Relaxed point defects in BaZrS3 (Pnma)

Each is one defect in a periodic cell, named by the atoms that it adds and removes. Nearby atoms may have rearranged, and its site needn't be the most stable one. Unless it was free, the lattice is the bulk crystal's, which may come from another functional.

Zr in place of one S atom (Ba12S35Zr13, charge +3, atomic moments summing to 1.6 μB), loosely relaxed in r2SCAN:
60
Lattice="8.7982 3.8997 0 0 11.6991 0 0 -3.8997 14.4431" pbc="T T T"
S 2.837 2.888 0.008
S 2.83 10.754 0
S 5.883 4.876 0.071
S 5.892 8.768 0.083
S 5.9 12.674 0.084
Zr 1.325 0.969 0.793
Zr 1.393 4.877 0.901
Zr 1.39 8.764 0.898
S 8.556 6.815 1.511
S 8.558 10.725 1.527
S 8.547 14.632 1.518
Ba 4.993 2.969 2.467
Ba 4.911 6.831 2.532
Ba 4.971 10.69 2.458
S 2.466 4.859 3.09
S 2.451 8.801 3.093
S 2.446 0.968 3.266
S 6.884 4.898 4.183
S 6.854 8.813 4.187
S 6.749 12.631 4.203
Ba 0.334 -1.099 4.625
Ba 0.38 3.053 4.621
Ba 0.572 6.831 4.654
Zr 3.135 0.961 5.676
S 4.27 3.136 5.726
S 4.26 10.493 5.729
S 4.267 6.83 5.786
Zr 5.909 4.967 6.399
Zr 5.922 8.687 6.416
Zr 6.064 0.974 6.515
S 1.463 4.963 7.131
S 1.466 8.693 7.139
S 7.424 6.797 7.331
S 7.37 2.961 7.372
S 7.293 10.705 7.414
Zr 2.995 3.306 8.134
Zr 2.946 6.819 8.126
Zr 3.008 10.344 8.143
S 4.073 0.977 8.231
S 4.657 4.979 8.791
S 4.652 8.648 8.795
Ba 8.224 8.777 9.844
Ba 8.15 4.861 9.879
Ba 8.291 12.663 9.851
S 1.906 -0.959 10.247
S 1.885 2.899 10.229
S 1.928 6.812 10.32
S 6.251 2.873 11.391
S 6.273 6.823 11.423
S 6.26 10.757 11.388
Ba 3.76 0.972 11.995
Ba 3.788 4.864 12.009
Ba 3.813 8.765 12
S 0.18 -2.925 12.993
S 0.17 0.955 12.977
S 0.17 4.885 12.976
Zr 7.286 2.944 13.609
Zr 7.36 6.825 13.597
Zr 7.3 10.702 13.594
S 2.827 2.925 14.417

Zr in place of one S atom (Ba12S35Zr13, charge +1, atomic moments summing to 0.4 μB), loosely relaxed in r2SCAN:
60
Lattice="8.7982 3.8997 0 0 11.6991 0 0 -3.8997 14.4431" pbc="T T T"
S 5.876 4.876 0.073
S 5.891 8.766 0.085
S 5.897 12.673 0.086
Zr 1.358 0.97 0.847
Zr 1.402 4.874 0.902
Zr 1.4 8.767 0.899
S 8.567 6.816 1.505
S 8.571 10.724 1.52
S 8.558 14.63 1.515
Ba 4.995 2.962 2.517
Ba 4.982 10.697 2.512
Ba 4.933 6.831 2.569
S 2.463 4.862 3.089
S 2.45 8.797 3.094
S 2.448 0.971 3.252
S 6.884 4.904 4.187
S 6.872 8.795 4.185
S 6.781 12.642 4.185
Ba 0.332 -1.077 4.681
Ba 0.37 3.033 4.688
Ba 0.54 6.826 4.7
S 4.286 3.105 5.729
S 4.285 10.536 5.738
Zr 3.069 0.969 5.762
S 4.254 6.832 5.77
Zr 5.864 4.933 6.437
Zr 5.886 8.742 6.449
Zr 5.979 0.974 6.486
S 1.453 4.961 7.112
S 1.452 8.693 7.111
S 7.408 6.788 7.347
S 7.361 2.957 7.394
S 7.306 10.716 7.424
Zr 3.019 3.319 8.098
Zr 2.978 6.827 8.086
Zr 3.034 10.32 8.086
S 3.997 0.974 8.249
S 4.668 4.995 8.812
S 4.675 8.626 8.8
Ba 8.194 4.866 9.815
Ba 8.233 8.774 9.784
Ba 8.307 12.661 9.794
S 1.915 -0.989 10.238
S 1.887 2.924 10.231
S 1.926 6.808 10.304
S 6.259 2.873 11.384
S 6.283 6.818 11.421
S 6.26 10.76 11.385
Ba 3.738 0.968 11.94
Ba 3.782 4.867 11.976
Ba 3.798 8.762 11.967
S 0.183 -2.928 13.009
S 0.167 0.955 12.971
S 0.164 4.887 12.976
Zr 7.294 2.932 13.6
Zr 7.355 6.823 13.596
Zr 7.302 10.709 13.589
S 2.847 -1.006 14.441
S 2.838 2.925 14.408
S 2.843 6.849 14.441

Zr in place of one S atom (Ba12S35Zr13, charge +5, atomic moments summing to 0.5 μB), loosely relaxed in r2SCAN:
60
Lattice="8.7982 3.8997 0 0 11.6991 0 0 -3.8997 14.4431" pbc="T T T"
S 5.699 12.735 0.03
S 5.698 4.808 0.083
Zr 1.388 0.864 0.768
Zr 1.231 8.809 0.807
Zr 1.29 4.881 1.043
S 8.431 10.665 1.409
S 8.498 14.612 1.453
S 8.543 6.763 1.745
Ba 4.871 10.659 2.491
Ba 4.932 2.88 2.553
Ba 4.839 6.781 2.645
S 2.416 0.987 2.939
S 2.375 8.687 2.928
S 2.431 4.823 3.098
S 6.831 8.727 4.138
S 6.868 12.625 4.088
S 6.849 4.823 4.156
Ba 0.561 -1.012 4.666
Ba 0.509 6.785 4.739
Ba 0.542 2.869 4.835
S 4.158 2.86 5.734
S 4.16 10.699 5.698
S 4.149 6.747 5.776
Zr 5.88 0.909 6.291
Zr 5.794 4.817 6.315
Zr 5.819 8.728 6.327
S 1.521 0.913 7.211
S 1.586 8.733 7.156
S 7.272 2.86 7.252
S 1.536 4.785 7.277
S 7.22 6.794 7.262
S 7.271 10.663 7.254
Zr 2.996 2.871 8.002
Zr 3.042 10.681 7.973
Zr 3.009 6.792 8.128
S 4.653 0.908 8.644
S 4.603 8.756 8.729
S 4.625 4.711 8.837
Ba 8.021 4.891 9.475
Ba 8.413 12.589 9.531
Ba 8.124 8.71 9.728
S 1.843 6.834 10.283
S 1.902 -0.833 10.358
S 2.014 2.618 10.472
S 6.334 10.777 11.292
S 6.121 6.744 11.366
Ba 5.082 1.73 11.484
Ba 3.803 8.881 11.86
Ba 3.466 4.973 11.969
Zr 1.851 0.794 12.243
S 8.359 4.666 12.783
S 8.692 1.114 12.908
S 0.014 4.808 12.902
Zr 7.064 6.954 13.585
Zr 7.267 10.698 13.559
S 2.606 2.597 14.01
S 2.577 -0.835 14.108
Zr 7.286 2.767 14.214
S 2.75 6.803 14.292
S 5.667 4.685 14.423

Zr in place of one Ba atom (Ba11S36Zr13, charge +2), relaxed in r2SCAN:
60
Lattice="8.7982 3.8997 0 0 11.6991 0 0 -3.8997 14.4431" pbc="T T T"
S 5.816 4.867 0.115
S 5.84 8.774 0.087
S 5.865 12.671 0.069
Zr 1.411 0.991 0.843
Zr 1.449 4.866 0.767
Zr 1.381 8.72 0.839
S 8.535 6.83 1.481
S 8.559 10.699 1.468
S 8.53 14.636 1.48
Ba 4.904 2.924 2.522
Ba 4.897 6.826 2.547
Ba 4.924 10.725 2.491
S 2.439 4.85 3.023
S 2.437 8.787 3.05
S 2.448 0.981 3.056
S 6.957 12.671 4.091
S 6.871 4.875 4.164
S 6.879 8.781 4.166
Ba 0.592 -0.949 4.685
Ba 0.554 2.921 4.681
Ba 0.621 6.806 4.683
S 4.263 2.893 5.777
S 4.212 6.827 5.765
S 4.273 10.762 5.768
Zr 6 0.976 6.268
Zr 5.878 4.896 6.362
Zr 5.885 8.748 6.362
S 1.598 0.97 7.226
S 1.523 4.842 7.247
S 1.547 8.805 7.228
S 7.338 2.934 7.31
S 7.326 6.82 7.322
S 7.344 10.73 7.304
Zr 2.989 3.007 8.019
Zr 3.011 10.647 8.009
Zr 3.042 6.818 8.147
S 4.766 0.978 8.642
S 4.633 4.879 8.737
S 4.644 8.759 8.736
Ba 8.213 4.861 9.79
Ba 8.113 8.801 9.805
Ba 8.28 12.693 9.777
S 1.882 6.819 10.288
S 2.303 -0.729 10.419
S 2.294 2.651 10.431
Zr 4.219 0.98 10.946
S 6.039 2.757 11.399
S 6.28 6.797 11.37
S 6.053 10.9 11.391
Ba 3.772 4.863 12.009
Ba 3.8 8.773 12.01
S 0.082 -2.91 12.933
S 0.058 0.903 12.918
S 0.091 4.912 12.92
Zr 7.33 6.815 13.586
Zr 7.264 2.905 13.71
Zr 7.275 10.775 13.711
S 2.816 -0.991 14.356
S 2.809 2.926 14.352
S 2.798 6.826 14.386
